Relaxed surfaces of PbO2 (P42/mnm)

Miller indices refer to the conventional cell with roughly a = 5.0 Å, c = 3.4 Å. A slab's termination, or an adsorbate's site, needn't be the most stable one. Unless it was free, the lattice is the bulk crystal's, which may come from another functional.

A (101) slab with Pb2 beyond the crystal's formula (O16Pb10), relaxed in r2SCAN:
26
Lattice="4.9854 0 0 0 6.037 0 0 0 25.6661" pbc="T T F"
Pb 2.525 2.901 7.238
Pb 4.953 5.92 7.238
O 0.807 1.793 7.99
O 1.685 4.811 7.99
O 4.034 0.15 9.191
O 3.444 3.168 9.191
Pb 4.979 1.905 10.036
Pb 2.499 4.923 10.036
O 1.574 0.68 10.854
O 0.919 3.698 10.854
O 4.054 2.06 11.996
O 3.425 5.079 11.996
Pb 2.493 0.821 12.833
Pb 0 3.84 12.833
O 1.561 2.601 13.67
O 0.932 5.62 13.67
O 3.412 0.963 14.812
O 4.067 3.982 14.812
Pb 2.487 2.757 15.63
Pb 0.006 5.775 15.63
O 0.951 1.493 16.475
O 1.542 4.512 16.475
O 3.3 2.869 17.676
O 4.178 5.887 17.676
Pb 0.032 1.76 18.428
Pb 2.461 4.779 18.428

A (101) slab with Pb3 beyond the crystal's formula (O30Pb18), relaxed in r2SCAN:
48
Lattice="7.8294 0 0 1.4805 7.6882 0 0 0 25.6661" pbc="T T F"
Pb 5.31 0.951 7.25
Pb 1.412 1.112 7.255
Pb 4.74 4.626 7.469
O 3.425 1.741 7.991
O 3.229 6.831 8.024
O 6.122 2.887 8.056
O 5.765 5.974 8.958
O 6.319 0.401 9.12
O 1.017 2.076 9.194
O 3.326 4.374 9.156
Pb 6.875 2.368 10.001
Pb 2.973 2.459 10.021
Pb 3.653 6.338 10.009
Pb 7.478 6.262 10.14
O 7.612 4.274 10.838
O 2.996 0.465 10.873
O 1.689 6.561 10.916
O 4.956 2.665 10.964
O 7.676 1.795 11.945
O 4.56 5.642 11.874
O 2.472 3.337 11.965
O 7.122 7.19 12.016
Pb 4.441 3.668 12.833
Pb 8.356 3.668 12.833
Pb 5.182 7.512 12.833
Pb 9.096 7.512 12.833
O 1.761 0.145 13.65
O 6.411 3.999 13.701
O 1.207 5.54 13.721
O 4.322 1.694 13.792
O 3.927 4.67 14.702
O 7.193 0.774 14.75
O 1.271 3.061 14.828
O 5.886 6.87 14.793
Pb 1.405 1.073 15.526
Pb 5.909 4.877 15.645
Pb 5.23 0.997 15.657
Pb 2.007 4.967 15.665
O 5.557 2.962 16.51
O 7.866 5.26 16.472
O 2.563 6.934 16.546
O 3.118 1.361 16.708
O 5.654 0.504 17.643
O 2.76 4.448 17.61
O 5.458 5.594 17.675
Pb 4.143 2.709 18.197
Pb 7.471 6.223 18.411
Pb 3.572 6.384 18.416

A (101) slab with Pb3 beyond the crystal's formula (O34Pb20), relaxed in r2SCAN:
54
Lattice="7.8294 0 0 1.4805 7.6882 0 0 0 27.394" pbc="T T F"
O 1.765 3.581 6.984
Pb 1.395 1.477 7.927
Pb 5.321 1.097 8.102
Pb 5.981 4.989 8.068
Pb 2.084 5.061 8.264
O 7.971 5.649 8.843
O 3.098 6.796 8.767
O 3.384 1.669 8.902
O 6.242 2.981 8.855
O 0.988 2.148 9.994
O 5.627 5.901 10.037
O 6.098 0.59 10.081
O 2.979 4.411 10.076
Pb 2.941 2.41 10.898
Pb 6.872 2.441 10.885
Pb 3.695 6.291 10.888
Pb 7.557 6.306 10.919
O 2.982 0.436 11.733
O 4.915 2.847 11.73
O 7.64 4.308 11.722
O 1.737 6.697 11.705
O 7.602 1.811 12.842
O 4.425 5.66 12.846
O 2.471 3.26 12.851
O 7.131 7.116 12.875
Pb 4.441 3.668 13.697
Pb 8.356 3.668 13.697
Pb 5.182 7.512 13.697
Pb 9.096 7.512 13.697
O 1.752 0.22 14.519
O 4.458 1.676 14.548
O 6.412 4.075 14.543
O 1.281 5.524 14.552
O 7.145 0.638 15.689
O 1.243 3.028 15.672
O 3.968 4.489 15.664
O 5.901 6.9 15.661
Pb 1.325 1.03 16.475
Pb 5.188 1.044 16.506
Pb 2.011 4.895 16.509
Pb 5.942 4.925 16.496
O 5.904 2.925 17.318
O 2.785 6.746 17.313
O 3.256 1.435 17.357
O 7.895 5.188 17.4
O 2.64 4.354 18.539
O 5.499 5.666 18.492
O 5.785 0.539 18.627
O 0.912 1.687 18.551
Pb 6.799 2.274 19.13
Pb 2.901 2.347 19.326
Pb 3.562 6.238 19.292
Pb 7.488 5.858 19.467
O 7.118 3.754 20.409

A (110) slab with N added as an adsorbate (NO16Pb8), relaxed in RPBE with the first 12 atoms held:
25
Lattice="6.8988 0 0 0 7.296 0 0 0 20.8587" pbc="T T F"
O 0 0 5.799
O 3.449 0 5.799
Pb 1.725 0 7.057
Pb 5.174 0 7.057
O 1.725 2.297 7.216
O 5.174 2.297 7.216
O 1.725 4.999 7.216
O 5.174 4.999 7.216
Pb 0 3.648 7.616
Pb 3.449 3.648 7.616
O 0 0 8.595
O 3.449 0 8.595
O 0 3.648 9.77
O 3.449 3.648 9.757
Pb 0 0 10.701
Pb 3.449 0 10.751
O 1.778 1.374 11.109
O 5.12 1.374 11.109
O 1.778 5.922 11.109
O 5.12 5.922 11.109
Pb 1.737 3.648 11.325
Pb 5.162 3.648 11.325
O 0 3.648 12.573
O 3.449 3.648 12.594
N 0 0 12.889
